Relaxed surfaces of LaO2 (C2/m)

Miller indices refer to the conventional cell with roughly a = 6.8 Å, b = 4.1 Å, c = 6.7 Å, beta = 98.0°. A slab's termination, or an adsorbate's site, needn't be the most stable one. Unless it was free, the lattice is the bulk crystal's, which may come from another functional.

A (11-1) slab (10 La and 20 O atoms), relaxed in r2SCAN:
30
Lattice="3.9815 0 0 1.0639 7.293 0 0 0 30.3266" pbc="T T F"
O 0.866 1.985 8.012
O 3.875 5.481 8.258
La 2.869 3.069 8.666
La 1.921 7.135 8.925
O 0.817 4.843 9.237
O 2.861 0.836 9.766
O 2.688 3.51 11.005
O 1.743 6.914 11.492
La 0.693 4.585 11.837
La 2.699 1.311 12.086
O 2.719 6.273 12.406
O 0.705 2.381 12.906
O 4.53 5.016 14.219
O 2.519 1.108 14.706
La 2.538 6.07 15.059
La 0.559 2.805 15.268
O 3.496 0.474 15.621
O 2.549 3.859 16.107
O 2.392 6.494 17.421
O 4.36 2.602 17.921
La 3.316 0.271 18.24
La 2.404 4.29 18.49
O 1.354 1.961 18.834
O 4.391 5.365 19.321
O 3.154 0.746 20.56
O 2.28 4.032 21.089
La 1.177 1.74 21.402
La 4.21 5.806 21.66
O 3.204 3.394 22.068
O 2.232 6.89 22.315

A (001) slab (4 La and 8 O atoms), relaxed in r2SCAN:
12
Lattice="3.9815 0 0 1.8434 3.529 0 0 0 27.0475" pbc="T T F"
O 4.852 2.94 7.915
La 1.01 0.612 8.451
O 3.022 1.831 9.759
O 2.022 1.225 10.671
La 4.061 2.46 11.991
O 0.218 0.132 12.598
O 4.048 2.452 14.449
La 0.205 0.124 15.057
O 2.244 1.36 16.376
O 1.244 0.753 17.289
La 3.256 1.973 18.597
O 5.238 3.174 19.133
